Relaxed structures from a DFT study of these cases:
- the reaction [C5H5N]* + Ru(tmm)(CO)3 → [C5H5N]Ru(tmm)(CO)2* + CO (Ru(tmm)(CO)3 = tricarbonyl(trimethylenemethane)ruthenium) at a full inhibitor layer of pyridine (bound by pyridine → pyridine*; 2.5 per nm²) on bare Ru(0001)
- the reaction Ru(tmm)(CO)3 → Ru(tmm)(CO)2* + CO* (Ru(tmm)(CO)3 = tricarbonyl(trimethylenemethane)ruthenium) at a full inhibitor layer of pyridine (bound by pyridine → pyridine*; 2.5 per nm²) on bare Ru(0001)
- tricarbonyl(trimethylenemethane)ruthenium adsorbed on a full inhibitor layer of pyridine (bound by pyridine → pyridine*; 2.5 per nm²), less one molecule per cell, on bare Ru(0001)
- the reaction Ru(tmm)(CO)3 → Ru(tmm)(CO)2* + CO* (Ru(tmm)(CO)3 = tricarbonyl(trimethylenemethane)ruthenium) at a full inhibitor layer of pyridine (bound by pyridine → pyridine*; 2.5 per nm²), less one molecule per cell, on bare Ru(0001)
- the reaction Ru(tmm)(CO)3 → C7H5O3Ru* + H* (by C-H scission; Ru(tmm)(CO)3 = tricarbonyl(trimethylenemethane)ruthenium) at a full inhibitor layer of pyridine (bound by pyridine → pyridine*; 2.5 per nm²) on bare Ru(0001)
- tricarbonyl(trimethylenemethane)ruthenium adsorbed on a full inhibitor layer of pyridine (bound by pyridine → pyridine*; 2.5 per nm²) on bare Ru(0001)

They can include metastable forms and reference structures, such as a clean host or a free molecule. Learned potentials proposed many of the starting structures, and made any amorphous part.

A slab (C22H21N3O3Ru101), relaxed in r2SCAN+rVV10 with the first 50 atoms held:
150
Lattice="13.485 0 0 -6.7425 11.6784 0 0 0 25" pbc="T T F"
Ru 0 1.557 6
Ru 2.697 1.557 6
Ru 5.394 1.557 6
Ru 8.091 1.557 6
Ru 10.788 1.557 6
Ru -1.349 3.893 6
Ru 1.348 3.893 6
Ru 4.045 3.893 6
Ru 6.742 3.893 6
Ru 9.439 3.893 6
Ru -2.697 6.229 6
Ru 0 6.229 6
Ru 2.697 6.229 6
Ru 5.394 6.229 6
Ru 8.091 6.229 6
Ru -4.046 8.564 6
Ru -1.349 8.564 6
Ru 1.348 8.564 6
Ru 4.045 8.564 6
Ru 6.742 8.564 6
Ru -5.394 10.9 6
Ru -2.697 10.9 6
Ru 0 10.9 6
Ru 2.697 10.9 6
Ru 5.394 10.9 6
Ru 1.348 0.779 8.126
Ru 4.045 0.779 8.126
Ru 6.742 0.779 8.126
Ru 9.439 0.779 8.126
Ru 12.136 0.779 8.126
Ru 0 3.114 8.126
Ru 2.697 3.114 8.126
Ru 5.394 3.114 8.126
Ru 8.091 3.114 8.126
Ru 10.788 3.114 8.126
Ru -1.349 5.45 8.126
Ru 1.348 5.45 8.126
Ru 4.045 5.45 8.126
Ru 6.742 5.45 8.126
Ru 9.439 5.45 8.126
Ru -2.697 7.786 8.126
Ru 0 7.786 8.126
Ru 2.697 7.786 8.126
Ru 5.394 7.786 8.126
Ru 8.091 7.786 8.126
Ru -4.046 10.121 8.126
Ru -1.349 10.121 8.126
Ru 1.348 10.121 8.126
Ru 4.045 10.121 8.126
Ru 6.742 10.121 8.126
Ru 2.715 1.552 10.229
Ru 5.383 1.552 10.205
Ru -1.364 3.883 10.236
Ru 4.027 3.893 10.241
Ru 6.756 3.89 10.24
Ru -2.714 6.227 10.229
Ru 0.01 6.23 10.222
Ru 2.696 6.226 10.248
Ru 5.394 6.225 10.237
Ru -4.042 8.569 10.245
Ru -1.351 8.566 10.237
Ru 6.745 8.566 10.238
Ru 2.71 10.885 10.244
Ru -0.006 1.547 10.261
Ru 8.073 1.56 10.269
Ru 10.802 1.557 10.256
Ru 1.355 3.884 10.251
Ru 9.447 3.886 10.25
Ru 8.086 6.238 10.256
Ru 1.355 8.563 10.27
Ru 4.039 8.561 10.25
Ru -5.387 10.887 10.276
Ru -2.681 10.91 10.26
Ru -0.011 10.907 10.262
Ru 5.39 10.888 10.266
Ru 1.304 0.743 12.316
Ru 9.451 0.801 12.304
Ru 12.149 0.752 12.291
Ru -0.027 3.066 12.314
Ru 8.134 3.121 12.29
Ru 5.39 3.176 12.315
Ru 1.323 5.406 12.348
Ru 4.009 5.427 12.287
Ru 6.763 5.442 12.3
Ru 9.421 5.437 12.266
Ru -1.392 5.456 12.304
Ru -2.677 7.768 12.316
Ru -0.012 7.781 12.27
Ru 5.412 7.764 12.301
Ru -1.327 10.109 12.298
Ru 1.317 10.107 12.276
Ru 6.742 10.144 12.285
Ru 6.831 0.736 12.414
Ru 4.156 0.776 12.408
Ru 10.798 3.098 12.381
Ru 2.712 3.158 12.372
Ru 2.631 7.763 12.418
Ru 8.106 7.781 12.355
Ru -4.048 10.127 12.396
Ru 4.055 10.098 12.395
C 2.788 1.512 13.628
C 6.084 3.858 14.07
C 8.01 0.249 14.165
H 9.076 0.651 14.235
C 4.09 6.942 14.324
H 1.33 10.84 14.322
C -1.822 3.473 14.444
C 0.658 3.742 14.435
N 0.624 5.121 14.359
C -0.652 5.687 14.379
C 9.194 7.349 14.397
N -2.944 7.708 14.402
N 5.19 7.769 14.374
C -2.664 9.045 14.406
C 4.957 9.135 14.431
C -0.484 2.901 14.489
C -1.848 4.925 14.458
O 6.53 4.907 14.509
H 4.312 5.884 14.521
C 8.137 8.284 14.504
C 2.537 8.795 14.542
C -5.008 9.695 14.494
C 3.664 9.713 14.537
O 2.086 1.174 14.583
Ru 5.664 1.992 14.589
C 2.764 7.4 14.568
H -1.618 9.28 14.618
C -3.642 10.072 14.555
H 1.615 3.339 14.738
H 8.992 6.315 14.678
H -0.69 6.731 14.687
H 5.814 9.723 14.74
H -2.724 5.425 14.841
H -5.731 10.429 14.833
H -0.34 1.895 14.866
H 2.017 6.696 14.912
H 7.186 7.943 14.895
H 1.578 9.133 14.915
H -3.346 11.039 14.934
H 10.888 2.957 15.009
H 3.568 10.675 15.025
C 7.285 0.812 15.333
H 8.289 2.73 15.333
H -0.898 10.891 15.434
C 6.127 0.173 15.843
C 7.49 2.147 15.784
C 4.501 2.552 15.932
O 3.763 2.925 16.737
H 7.245 2.405 16.807
H 5.821 0.364 16.864

A slab (C22H21N3O3Ru101), relaxed in r2SCAN+rVV10 with the first 50 atoms held:
150
Lattice="13.485 0 0 -6.7425 11.6784 0 0 0 25" pbc="T T F"
Ru 0 1.557 6
Ru 2.697 1.557 6
Ru 5.394 1.557 6
Ru 8.091 1.557 6
Ru 10.788 1.557 6
Ru -1.349 3.893 6
Ru 1.348 3.893 6
Ru 4.045 3.893 6
Ru 6.742 3.893 6
Ru 9.439 3.893 6
Ru -2.697 6.229 6
Ru 0 6.229 6
Ru 2.697 6.229 6
Ru 5.394 6.229 6
Ru 8.091 6.229 6
Ru -4.046 8.564 6
Ru -1.349 8.564 6
Ru 1.348 8.564 6
Ru 4.045 8.564 6
Ru 6.742 8.564 6
Ru -5.394 10.9 6
Ru -2.697 10.9 6
Ru 0 10.9 6
Ru 2.697 10.9 6
Ru 5.394 10.9 6
Ru 1.348 0.779 8.126
Ru 4.045 0.779 8.126
Ru 6.742 0.779 8.126
Ru 9.439 0.779 8.126
Ru 12.136 0.779 8.126
Ru 0 3.114 8.126
Ru 2.697 3.114 8.126
Ru 5.394 3.114 8.126
Ru 8.091 3.114 8.126
Ru 10.788 3.114 8.126
Ru -1.349 5.45 8.126
Ru 1.348 5.45 8.126
Ru 4.045 5.45 8.126
Ru 6.742 5.45 8.126
Ru 9.439 5.45 8.126
Ru -2.697 7.786 8.126
Ru 0 7.786 8.126
Ru 2.697 7.786 8.126
Ru 5.394 7.786 8.126
Ru 8.091 7.786 8.126
Ru -4.046 10.121 8.126
Ru -1.349 10.121 8.126
Ru 1.348 10.121 8.126
Ru 4.045 10.121 8.126
Ru 6.742 10.121 8.126
Ru 5.384 1.566 10.22
Ru 8.081 1.557 10.247
Ru -1.367 3.88 10.24
Ru 4.02 3.891 10.232
Ru 6.758 3.882 10.225
Ru -2.701 6.221 10.236
Ru 0.008 6.231 10.211
Ru 2.701 6.23 10.245
Ru 5.39 6.228 10.24
Ru 8.092 6.235 10.248
Ru -4.037 8.573 10.242
Ru -1.347 8.563 10.242
Ru 4.04 8.563 10.248
Ru 6.747 8.565 10.23
Ru -0.014 10.894 10.249
Ru 2.707 10.887 10.24
Ru 2.707 1.549 10.252
Ru 0.002 1.567 10.263
Ru 10.788 1.554 10.253
Ru 1.337 3.872 10.257
Ru 9.431 3.879 10.272
Ru 1.357 8.555 10.266
Ru -5.378 10.892 10.275
Ru -2.689 10.916 10.268
Ru 5.392 10.893 10.257
Ru 1.293 0.739 12.337
Ru 12.154 0.744 12.282
Ru 9.441 0.801 12.312
Ru 10.75 3.069 12.324
Ru 5.374 3.157 12.272
Ru -1.39 5.435 12.335
Ru 1.348 5.426 12.312
Ru 4.03 5.418 12.277
Ru 9.434 5.448 12.266
Ru 6.746 5.471 12.291
Ru -2.665 7.758 12.307
Ru -0.002 7.772 12.273
Ru 5.422 7.771 12.297
Ru 8.114 7.794 12.332
Ru -1.323 10.114 12.3
Ru 1.316 10.087 12.267
Ru 6.749 10.159 12.281
Ru 6.824 0.694 12.371
Ru 4.159 0.803 12.434
Ru -0.054 3.057 12.392
Ru 2.713 3.132 12.377
Ru 8.099 3.126 12.404
Ru 2.659 7.766 12.417
Ru -4.044 10.126 12.41
Ru 4.061 10.111 12.383
C 2.73 1.435 13.693
C 6.802 3.932 13.849
C 7.984 0.206 14.155
H 9.069 0.558 14.216
C 4.197 6.983 14.344
H 1.26 10.789 14.293
C -1.381 3.527 14.4
C 1.017 3.939 14.438
O 6.874 5.062 14.401
N 0.86 5.295 14.366
C -0.44 5.798 14.364
C -4.172 7.283 14.36
N -2.843 7.689 14.394
N 5.28 7.825 14.37
C -2.605 9.038 14.401
C 5.033 9.189 14.401
Ru 5.98 2.177 14.503
C -1.582 4.96 14.458
H 4.44 5.929 14.542
C 8.219 8.178 14.488
C 2.625 8.828 14.549
C -4.969 9.599 14.514
C 3.737 9.76 14.528
C -0.06 3.015 14.566
H 9.143 6.231 14.605
C 2.869 7.439 14.574
H -1.569 9.302 14.628
C -3.619 10.028 14.566
H 11.266 2.879 14.671
H 2.019 3.617 14.709
H -0.53 6.84 14.671
H 5.888 9.789 14.69
O 2.457 1.341 14.869
H -2.494 5.35 14.886
H 2.127 6.731 14.919
H 7.279 7.802 14.875
H 1.668 9.153 14.934
H -5.713 10.297 14.878
H 0.133 2.026 14.959
H 3.639 10.72 15.019
H -3.364 11 14.963
H -1.089 11.104 15.324
C 7.325 0.789 15.36
H 8.593 2.542 15.496
C 4.829 3.032 15.672
C 6.064 0.313 15.785
C 7.691 2.069 15.87
O 4.101 3.63 16.343
H 5.712 0.547 16.781
H 7.402 2.332 16.88

A slab (C22H21N3O3Ru101), relaxed in r2SCAN+rVV10 with the first 50 atoms held:
150
Lattice="13.485 0 0 -6.7425 11.6784 0 0 0 25" pbc="T T F"
Ru 0 1.557 6
Ru 2.697 1.557 6
Ru 5.394 1.557 6
Ru 8.091 1.557 6
Ru 10.788 1.557 6
Ru -1.349 3.893 6
Ru 1.348 3.893 6
Ru 4.045 3.893 6
Ru 6.742 3.893 6
Ru 9.439 3.893 6
Ru -2.697 6.229 6
Ru 0 6.229 6
Ru 2.697 6.229 6
Ru 5.394 6.229 6
Ru 8.091 6.229 6
Ru -4.046 8.564 6
Ru -1.349 8.564 6
Ru 1.348 8.564 6
Ru 4.045 8.564 6
Ru 6.742 8.564 6
Ru -5.394 10.9 6
Ru -2.697 10.9 6
Ru 0 10.9 6
Ru 2.697 10.9 6
Ru 5.394 10.9 6
Ru 1.348 0.779 8.126
Ru 4.045 0.779 8.126
Ru 6.742 0.779 8.126
Ru 9.439 0.779 8.126
Ru 12.136 0.779 8.126
Ru 0 3.114 8.126
Ru 2.697 3.114 8.126
Ru 5.394 3.114 8.126
Ru 8.091 3.114 8.126
Ru 10.788 3.114 8.126
Ru -1.349 5.45 8.126
Ru 1.348 5.45 8.126
Ru 4.045 5.45 8.126
Ru 6.742 5.45 8.126
Ru 9.439 5.45 8.126
Ru -2.697 7.786 8.126
Ru 0 7.786 8.126
Ru 2.697 7.786 8.126
Ru 5.394 7.786 8.126
Ru 8.091 7.786 8.126
Ru -4.046 10.121 8.126
Ru -1.349 10.121 8.126
Ru 1.348 10.121 8.126
Ru 4.045 10.121 8.126
Ru 6.742 10.121 8.126
Ru 2.708 1.549 10.245
Ru 5.384 1.566 10.219
Ru 8.086 1.559 10.246
Ru -1.364 3.877 10.238
Ru 4.024 3.892 10.227
Ru 6.761 3.883 10.229
Ru -2.712 6.227 10.23
Ru 0.011 6.23 10.221
Ru 2.694 6.223 10.242
Ru 5.388 6.229 10.239
Ru -4.039 8.575 10.245
Ru -1.351 8.565 10.238
Ru 6.744 8.567 10.232
Ru -0.012 10.895 10.249
Ru 2.712 10.887 10.244
Ru -0.002 1.552 10.252
Ru 10.795 1.56 10.254
Ru 1.347 3.886 10.255
Ru 9.438 3.879 10.268
Ru 8.086 6.237 10.251
Ru 1.357 8.556 10.266
Ru 4.039 8.563 10.251
Ru -5.378 10.888 10.272
Ru -2.687 10.916 10.268
Ru 5.39 10.888 10.264
Ru 1.305 0.743 12.327
Ru 9.447 0.808 12.308
Ru 12.162 0.751 12.287
Ru -0.021 3.061 12.326
Ru 5.38 3.157 12.271
Ru 4.015 5.408 12.283
Ru -1.39 5.454 12.3
Ru 6.742 5.473 12.29
Ru 9.432 5.454 12.261
Ru -2.678 7.765 12.312
Ru -0.008 7.778 12.268
Ru 5.413 7.77 12.296
Ru 8.112 7.794 12.347
Ru -1.321 10.116 12.297
Ru 1.322 10.099 12.268
Ru 6.752 10.16 12.282
Ru 6.83 0.696 12.37
Ru 4.162 0.804 12.434
Ru 2.721 3.141 12.362
Ru 8.089 3.124 12.403
Ru 10.805 3.089 12.38
Ru 1.322 5.41 12.35
Ru 2.638 7.756 12.42
Ru -4.044 10.134 12.413
Ru 4.057 10.097 12.394
C 2.734 1.468 13.681
C 6.802 3.927 13.855
C 8.005 0.202 14.145
H 9.087 0.566 14.21
C 4.151 6.921 14.327
H 1.296 10.783 14.288
C 0.649 3.748 14.446
N 0.605 5.125 14.357
O 6.867 5.059 14.402
C -0.674 5.684 14.378
C 9.206 7.352 14.386
N -2.932 7.714 14.396
N 5.225 7.778 14.367
C -2.653 9.051 14.415
C 4.962 9.138 14.427
Ru 5.988 2.166 14.499
C -0.488 2.903 14.508
C -1.83 3.463 14.453
C -1.866 4.914 14.454
H 4.41 5.868 14.514
C 8.149 8.285 14.502
C 2.553 8.739 14.545
C -4.998 9.696 14.509
C 3.658 9.685 14.537
C 2.813 7.349 14.567
H -1.608 9.286 14.631
C -3.633 10.075 14.572
H 8.998 6.317 14.658
H -0.718 6.728 14.684
H 5.808 9.743 14.733
O 2.427 1.358 14.847
H 1.609 3.355 14.753
H -2.747 5.409 14.832
H -0.34 1.899 14.892
H 2.08 6.629 14.909
H 7.197 7.936 14.883
H 1.589 9.057 14.923
H -5.724 10.422 14.86
H 10.88 2.945 15.014
H 3.542 10.642 15.031
H -3.344 11.041 14.96
C 7.338 0.778 15.35
H -1.067 11.085 15.303
H 8.594 2.539 15.5
C 4.823 3.007 15.671
C 6.079 0.293 15.771
C 7.694 2.058 15.869
O 4.09 3.592 16.344
H 5.726 0.518 16.769
H 7.404 2.311 16.881

A slab (C22H21N3O3Ru101), relaxed in r2SCAN+rVV10 with the first 50 atoms held:
150
Lattice="13.485 0 0 -6.7425 11.6784 0 0 0 25" pbc="T T F"
Ru 0 1.557 6
Ru 2.697 1.557 6
Ru 5.394 1.557 6
Ru 8.091 1.557 6
Ru 10.788 1.557 6
Ru -1.349 3.893 6
Ru 1.348 3.893 6
Ru 4.045 3.893 6
Ru 6.742 3.893 6
Ru 9.439 3.893 6
Ru -2.697 6.229 6
Ru 0 6.229 6
Ru 2.697 6.229 6
Ru 5.394 6.229 6
Ru 8.091 6.229 6
Ru -4.046 8.564 6
Ru -1.349 8.564 6
Ru 1.348 8.564 6
Ru 4.045 8.564 6
Ru 6.742 8.564 6
Ru -5.394 10.9 6
Ru -2.697 10.9 6
Ru 0 10.9 6
Ru 2.697 10.9 6
Ru 5.394 10.9 6
Ru 1.348 0.779 8.126
Ru 4.045 0.779 8.126
Ru 6.742 0.779 8.126
Ru 9.439 0.779 8.126
Ru 12.136 0.779 8.126
Ru 0 3.114 8.126
Ru 2.697 3.114 8.126
Ru 5.394 3.114 8.126
Ru 8.091 3.114 8.126
Ru 10.788 3.114 8.126
Ru -1.349 5.45 8.126
Ru 1.348 5.45 8.126
Ru 4.045 5.45 8.126
Ru 6.742 5.45 8.126
Ru 9.439 5.45 8.126
Ru -2.697 7.786 8.126
Ru 0 7.786 8.126
Ru 2.697 7.786 8.126
Ru 5.394 7.786 8.126
Ru 8.091 7.786 8.126
Ru -4.046 10.121 8.126
Ru -1.349 10.121 8.126
Ru 1.348 10.121 8.126
Ru 4.045 10.121 8.126
Ru 6.742 10.121 8.126
Ru -0.01 1.54 10.242
Ru 2.693 1.552 10.223
Ru -1.359 3.88 10.239
Ru 1.345 3.899 10.237
Ru 6.746 3.871 10.237
Ru -2.705 6.226 10.233
Ru 0.012 6.23 10.224
Ru 2.697 6.224 10.246
Ru 5.384 6.22 10.238
Ru 8.091 6.234 10.242
Ru -4.04 8.576 10.237
Ru -1.351 8.572 10.242
Ru 6.747 8.569 10.233
Ru 2.71 10.882 10.241
Ru 5.403 1.575 10.257
Ru 8.066 1.569 10.272
Ru 10.795 1.566 10.251
Ru 4.052 3.896 10.252
Ru 9.443 3.877 10.268
Ru 1.358 8.559 10.262
Ru 4.036 8.563 10.251
Ru -5.393 10.885 10.252
Ru -2.683 10.898 10.263
Ru -0.017 10.913 10.262
Ru 5.381 10.886 10.268
Ru 1.334 0.758 12.254
Ru 3.988 0.78 12.314
Ru 9.452 0.779 12.293
Ru 12.15 0.755 12.287
Ru 0.007 3.038 12.317
Ru 2.691 3.128 12.251
Ru -1.374 5.449 12.311
Ru 1.319 5.406 12.341
Ru 4.033 5.43 12.296
Ru 6.747 5.492 12.276
Ru 9.448 5.456 12.258
Ru -2.667 7.77 12.308
Ru 0 7.785 12.266
Ru 5.419 7.765 12.29
Ru 8.116 7.786 12.327
Ru -1.325 10.093 12.309
Ru 1.31 10.107 12.265
Ru 6.748 10.166 12.285
Ru 8.124 3.145 12.421
Ru 10.816 3.104 12.38
Ru 2.632 7.759 12.434
Ru 4.055 10.086 12.404
Ru -4.06 10.156 12.401
Ru 6.833 0.749 12.452
Ru 5.343 3.138 12.467
C 7.042 4.121 13.918
C 4.732 1.971 14.013
C 8.081 0.088 14.079
H 9.205 0.346 14.1
H 1.286 10.651 14.191
N 0.723 4.964 14.35
C 4.206 6.89 14.336
O 3.697 1.446 14.445
C -1.837 3.479 14.443
C 0.668 3.57 14.392
O 7.005 5.293 14.373
C -0.513 5.605 14.399
C -4.155 7.352 14.374
N -2.842 7.805 14.389
N 5.258 7.773 14.364
C 4.962 9.124 14.433
C -2.661 9.169 14.373
C -0.537 2.821 14.476
C -1.758 4.933 14.47
H 4.493 5.844 14.523
C 8.201 8.198 14.482
C -5.049 9.628 14.482
C -3.717 10.115 14.55
H 9.194 6.302 14.631
C 2.858 7.285 14.573
C 2.563 8.666 14.566
H -1.634 9.483 14.592
C 3.647 9.638 14.55
H 1.607 3.092 14.674
H -0.479 6.651 14.699
H 5.79 9.747 14.745
H -0.475 1.799 14.84
Ru 6.534 2.373 14.769
H -5.832 10.295 14.825
H -2.586 5.49 14.879
H 2.147 6.542 14.912
H 7.273 7.789 14.863
H -3.493 11.099 14.937
H 10.86 3.03 15.042
H 1.597 8.961 14.955
H 3.517 10.586 15.058
C 7.623 0.649 15.381
H -1.05 11.359 15.355
H 9.28 2.017 15.53
C 6.323 0.395 15.87
C 8.326 1.739 15.959
C 5.899 3.31 16.256
H 6.104 0.57 16.916
H 8.177 1.976 17.004
O 5.46 3.922 17.125

A slab (C22H21N3O3Ru101), relaxed in r2SCAN+rVV10 with the first 50 atoms held:
150
Lattice="13.485 0 0 -6.7425 11.6784 0 0 0 25" pbc="T T F"
Ru 0 1.557 6
Ru 2.697 1.557 6
Ru 5.394 1.557 6
Ru 8.091 1.557 6
Ru 10.788 1.557 6
Ru -1.349 3.893 6
Ru 1.348 3.893 6
Ru 4.045 3.893 6
Ru 6.742 3.893 6
Ru 9.439 3.893 6
Ru -2.697 6.229 6
Ru 0 6.229 6
Ru 2.697 6.229 6
Ru 5.394 6.229 6
Ru 8.091 6.229 6
Ru -4.046 8.564 6
Ru -1.349 8.564 6
Ru 1.348 8.564 6
Ru 4.045 8.564 6
Ru 6.742 8.564 6
Ru -5.394 10.9 6
Ru -2.697 10.9 6
Ru 0 10.9 6
Ru 2.697 10.9 6
Ru 5.394 10.9 6
Ru 1.348 0.779 8.126
Ru 4.045 0.779 8.126
Ru 6.742 0.779 8.126
Ru 9.439 0.779 8.126
Ru 12.136 0.779 8.126
Ru 0 3.114 8.126
Ru 2.697 3.114 8.126
Ru 5.394 3.114 8.126
Ru 8.091 3.114 8.126
Ru 10.788 3.114 8.126
Ru -1.349 5.45 8.126
Ru 1.348 5.45 8.126
Ru 4.045 5.45 8.126
Ru 6.742 5.45 8.126
Ru 9.439 5.45 8.126
Ru -2.697 7.786 8.126
Ru 0 7.786 8.126
Ru 2.697 7.786 8.126
Ru 5.394 7.786 8.126
Ru 8.091 7.786 8.126
Ru -4.046 10.121 8.126
Ru -1.349 10.121 8.126
Ru 1.348 10.121 8.126
Ru 4.045 10.121 8.126
Ru 6.742 10.121 8.126
Ru 2.69 1.555 10.229
Ru 5.42 1.575 10.204
Ru 10.791 1.561 10.247
Ru -1.359 3.878 10.236
Ru 1.349 3.894 10.244
Ru 6.749 3.876 10.236
Ru -2.71 6.223 10.233
Ru 0.01 6.228 10.218
Ru 2.694 6.227 10.244
Ru 5.385 6.233 10.247
Ru -4.043 8.567 10.25
Ru -1.356 8.566 10.241
Ru 4.043 8.565 10.233
Ru 6.746 8.573 10.236
Ru -2.689 10.886 10.241
Ru -0.009 1.54 10.259
Ru 8.077 1.552 10.26
Ru 4.053 3.886 10.26
Ru 9.435 3.883 10.264
Ru 8.089 6.232 10.259
Ru 1.351 8.57 10.257
Ru -5.393 10.887 10.268
Ru -0.004 10.912 10.28
Ru 2.688 10.89 10.251
Ru 5.392 10.888 10.27
Ru 1.35 0.766 12.317
Ru 4.038 0.78 12.293
Ru 9.442 0.802 12.293
Ru 12.123 0.758 12.287
Ru -0.005 3.056 12.314
Ru 2.737 3.143 12.289
Ru -1.379 5.441 12.305
Ru 1.322 5.409 12.344
Ru 4.015 5.438 12.289
Ru 6.729 5.501 12.299
Ru 9.435 5.452 12.268
Ru -2.675 7.759 12.345
Ru -0.012 7.778 12.257
Ru 5.396 7.787 12.302
Ru -1.329 10.076 12.288
Ru 1.341 10.111 12.307
Ru 6.742 10.157 12.292
Ru 5.387 3.144 12.365
Ru 8.154 3.07 12.391
Ru 10.787 3.07 12.394
Ru 2.634 7.759 12.378
Ru 8.103 7.772 12.353
Ru -4.057 10.116 12.393
Ru 4.036 10.132 12.367
Ru 6.733 0.718 12.509
C 6.773 3.909 13.637
C 3.236 1.24 14.064
C 3.917 7.089 14.324
C 6.442 0.077 14.372
C -1.784 3.421 14.443
C 0.696 3.689 14.396
N 0.664 5.075 14.352
C -0.616 5.634 14.389
C 9.155 7.24 14.377
N -2.974 7.569 14.423
N 5.082 7.833 14.372
C -2.648 8.892 14.448
C 2.501 9.071 14.443
C 4.944 9.211 14.425
O 2.096 1.059 14.493
C -0.448 2.85 14.483
O 6.826 4.761 14.534
C -1.812 4.871 14.46
H 4.062 6.016 14.527
C 2.619 7.65 14.527
C 8.115 8.197 14.501
C -4.993 9.598 14.497
C -3.617 9.94 14.546
C 3.695 9.88 14.516
Ru 5.09 1.661 14.571
H 8.926 6.205 14.642
H 1.665 3.278 14.656
H -0.656 6.676 14.704
H -1.621 9.113 14.736
H 1.558 9.532 14.734
H 5.841 9.741 14.728
H -2.687 5.371 14.844
H -5.697 10.346 14.847
H -0.303 1.839 14.85
H 1.823 7.019 14.903
H 7.156 7.879 14.891
H 10.917 2.9 14.991
H -3.284 10.874 14.965
H 3.64 10.867 14.96
O 0.048 10.924 15.155
H 4.755 4.137 15.859
C 4.307 3.163 16.015
H 6.947 3.172 16.143
H 3.232 3.128 16.15
C 6.486 2.204 16.28
C 4.531 0.835 16.593
H 7.128 1.376 16.551
C 5.106 2.136 16.609
H 3.459 0.735 16.719
H -1.6 11.662 16.867

A slab (C22H21N3O3Ru101), relaxed in r2SCAN+rVV10 with the first 50 atoms held:
150
Lattice="13.485 0 0 -6.7425 11.6784 0 0 0 25" pbc="T T F"
Ru 0 1.557 6
Ru 2.697 1.557 6
Ru 5.394 1.557 6
Ru 8.091 1.557 6
Ru 10.788 1.557 6
Ru -1.349 3.893 6
Ru 1.348 3.893 6
Ru 4.045 3.893 6
Ru 6.742 3.893 6
Ru 9.439 3.893 6
Ru -2.697 6.229 6
Ru 0 6.229 6
Ru 2.697 6.229 6
Ru 5.394 6.229 6
Ru 8.091 6.229 6
Ru -4.046 8.564 6
Ru -1.349 8.564 6
Ru 1.348 8.564 6
Ru 4.045 8.564 6
Ru 6.742 8.564 6
Ru -5.394 10.9 6
Ru -2.697 10.9 6
Ru 0 10.9 6
Ru 2.697 10.9 6
Ru 5.394 10.9 6
Ru 1.348 0.779 8.126
Ru 4.045 0.779 8.126
Ru 6.742 0.779 8.126
Ru 9.439 0.779 8.126
Ru 12.136 0.779 8.126
Ru 0 3.114 8.126
Ru 2.697 3.114 8.126
Ru 5.394 3.114 8.126
Ru 8.091 3.114 8.126
Ru 10.788 3.114 8.126
Ru -1.349 5.45 8.126
Ru 1.348 5.45 8.126
Ru 4.045 5.45 8.126
Ru 6.742 5.45 8.126
Ru 9.439 5.45 8.126
Ru -2.697 7.786 8.126
Ru 0 7.786 8.126
Ru 2.697 7.786 8.126
Ru 5.394 7.786 8.126
Ru 8.091 7.786 8.126
Ru -4.046 10.121 8.126
Ru -1.349 10.121 8.126
Ru 1.348 10.121 8.126
Ru 4.045 10.121 8.126
Ru 6.742 10.121 8.126
Ru 2.686 1.55 10.236
Ru 5.408 1.579 10.214
Ru -1.357 3.88 10.24
Ru 1.341 3.878 10.247
Ru 6.748 3.877 10.214
Ru 0.004 6.226 10.21
Ru 5.389 6.231 10.231
Ru 8.096 6.227 10.237
Ru -1.351 8.566 10.248
Ru 4.049 8.563 10.235
Ru 6.747 8.551 10.244
Ru -2.688 10.885 10.235
Ru 2.68 10.893 10.245
Ru 10.788 1.549 10.252
Ru -0.008 1.556 10.277
Ru 8.08 1.551 10.268
Ru 4.056 3.885 10.254
Ru 9.435 3.89 10.262
Ru -2.706 6.217 10.251
Ru 2.704 6.227 10.255
Ru -4.047 8.563 10.253
Ru 1.349 8.572 10.254
Ru -5.394 10.892 10.272
Ru -0.007 10.913 10.27
Ru 5.391 10.892 10.268
Ru 1.329 0.767 12.331
Ru 4.017 0.772 12.285
Ru 9.441 0.796 12.287
Ru 12.115 0.755 12.286
Ru 2.74 3.133 12.306
Ru 8.109 3.097 12.299
Ru 10.74 3.063 12.329
Ru 5.402 3.168 12.308
Ru -1.382 5.435 12.332
Ru 1.351 5.435 12.304
Ru 4.044 5.414 12.289
Ru 9.416 5.416 12.282
Ru -2.67 7.763 12.325
Ru 0.001 7.77 12.262
Ru 2.662 7.772 12.342
Ru 5.399 7.777 12.313
Ru -1.326 10.077 12.291
Ru 1.323 10.106 12.307
Ru 6.738 10.148 12.287
Ru -0.032 3.062 12.378
Ru 6.739 5.4 12.409
Ru 8.104 7.773 12.353
Ru -4.064 10.124 12.399
Ru 4.037 10.152 12.369
Ru 6.73 0.756 12.472
C 3.226 1.298 14.048
C 6.452 0.182 14.35
C 6.75 5.434 14.254
C -1.39 3.593 14.391
C 1.023 3.903 14.395
N 0.938 5.277 14.368
C -0.347 5.816 14.366
C 3.903 7.247 14.365
C -4.178 7.302 14.392
N -2.839 7.662 14.417
N 5.1 7.936 14.386
C -2.549 8.998 14.419
C 2.588 9.31 14.418
C 5.026 9.317 14.409
O 2.107 1.085 14.516
Ru 5.096 1.772 14.491
C -0.089 3.025 14.541
C -1.524 5.026 14.465
C 2.632 7.88 14.496
C 8.23 8.227 14.499
C -4.908 9.637 14.508
C 3.813 10.048 14.527
H 2.019 3.526 14.617
H 3.982 6.183 14.61
C -3.543 10.011 14.552
H 11.227 2.98 14.656
H 9.128 6.259 14.656
H -0.409 6.867 14.654
H -1.52 9.246 14.682
H 1.662 9.815 14.697
H 5.954 9.811 14.68
H 0.057 2.027 14.928
H -2.416 5.464 14.884
H 1.806 7.307 14.893
H 7.291 7.901 14.929
H -5.624 10.365 14.873
H 3.811 11.049 14.942
H -3.228 10.957 14.958
O 0.066 11.062 15.163
O 6.779 5.529 15.412
H 4.738 4.289 15.771
C 4.349 3.295 15.947
H 7 3.373 15.91
C 6.57 2.399 16.086
H 3.289 3.214 16.156
H 7.25 1.597 16.345
C 5.214 2.308 16.513
C 4.661 1.004 16.585
H 5.295 0.167 16.845
H 3.597 0.899 16.767
